Relaxed point defects in Sc2GeO5 (C2/c)

Each is one defect in a periodic cell, named by the atoms that it adds and removes. Nearby atoms may have rearranged, and its site needn't be the most stable one. Unless it was free, the lattice is the bulk crystal's, which may come from another functional.

One interstitial H atom (Ge12HO60Sc24, charge +1), loosely relaxed in r2SCAN:
97
Lattice="0 10.4912 0 -0.6478 0 10.6346 10.918 0 0.0022" pbc="T T T"
Ge 7.248 1.113 0.46
O 5.76 2.039 0.528
Ge 1.784 6.355 0.476
O 0.295 7.279 0.51
Sc 3.734 1.521 0.647
Sc 10.717 1.452 0.725
Sc 5.284 6.708 0.745
Sc 9.172 6.797 0.657
O 1.756 2.086 0.777
O 7.214 7.358 0.794
O 8.689 1.867 1.122
O 3.239 7.113 1.1
O 5.472 4.733 1.231
O 1.602 4.76 1.233
O 8.931 4.759 1.188
O 0.044 9.977 1.208
O 3.465 9.988 1.196
O 7.041 10.012 1.198
O 3.789 2.744 2.343
O 9.256 8.043 2.351
Sc 1.742 3.2 2.534
O 10.744 2.477 2.639
Sc 7.21 8.549 2.602
Sc 8.807 3.329 2.698
Ge 5.225 3.728 2.671
O 5.281 7.72 2.663
Sc 3.362 8.553 2.702
Ge 10.736 8.967 2.655
O 6.75 2.92 3.04
O 1.312 8.061 2.975
H 3.072 4.804 4.141
O 4.748 4.757 4.075
O 9.017 4.807 4.086
O 3.544 10.024 4.107
O 7.109 10.015 4.105
O 10.519 9.988 4.094
O 1.881 1.883 4.221
O 2.049 4.748 4.172
O 7.316 7.103 4.209
Sc -0.169 1.469 4.546
O 8.821 2.14 4.509
O 3.353 7.381 4.538
Sc 5.285 6.738 4.581
Sc 6.867 1.567 4.655
Sc 1.394 6.902 4.701
Ge 3.345 1.126 4.838
O 4.828 2.066 4.82
Ge 8.792 6.39 4.841
O 10.281 7.319 4.815
O 0.006 3.285 5.683
O 5.431 8.455 5.821
Ge 6.922 9.382 5.776
Ge 1.514 4.114 5.878
Sc 8.863 3.715 5.959
Sc 3.409 8.959 5.996
O 6.912 3.145 6.112
Sc 4.993 3.761 6.118
O 1.434 8.397 6.12
Sc 10.404 9.054 6.074
O 8.376 8.624 6.405
O -0.258 0.543 6.514
O 3.148 0.497 6.512
O 6.737 0.485 6.518
O 2.961 3.381 6.487
O 1.244 5.731 6.493
O 8.603 5.741 6.505
O 5.203 5.751 6.524
O 8.967 2.469 7.641
O 3.476 7.666 7.654
Sc 6.923 1.942 7.933
Sc 1.426 7.196 7.947
Ge -0.483 1.535 7.972
Sc 3.059 1.913 8.045
O 4.987 2.748 7.988
Ge 4.967 6.759 7.978
Sc 8.493 7.188 8.018
O 10.424 8.019 7.97
O 0.996 2.483 8.236
O 6.45 7.68 8.281
O 3.209 0.437 9.421
O 6.806 0.483 9.427
O 10.214 0.508 9.402
O 1.328 5.719 9.436
O 4.747 5.735 9.413
O 8.672 5.714 9.413
O 7.019 3.359 9.545
O 1.544 8.603 9.534
O 3.04 3.101 9.842
O 8.493 8.366 9.836
Sc 4.976 3.766 9.907
Sc -0.498 9.013 9.89
Sc 1.085 3.683 9.965
Sc 6.536 8.927 9.969
O 9.966 3.192 10.122
O 4.499 8.423 10.116
Ge 8.478 4.125 10.153
Ge 3.007 9.337 10.167
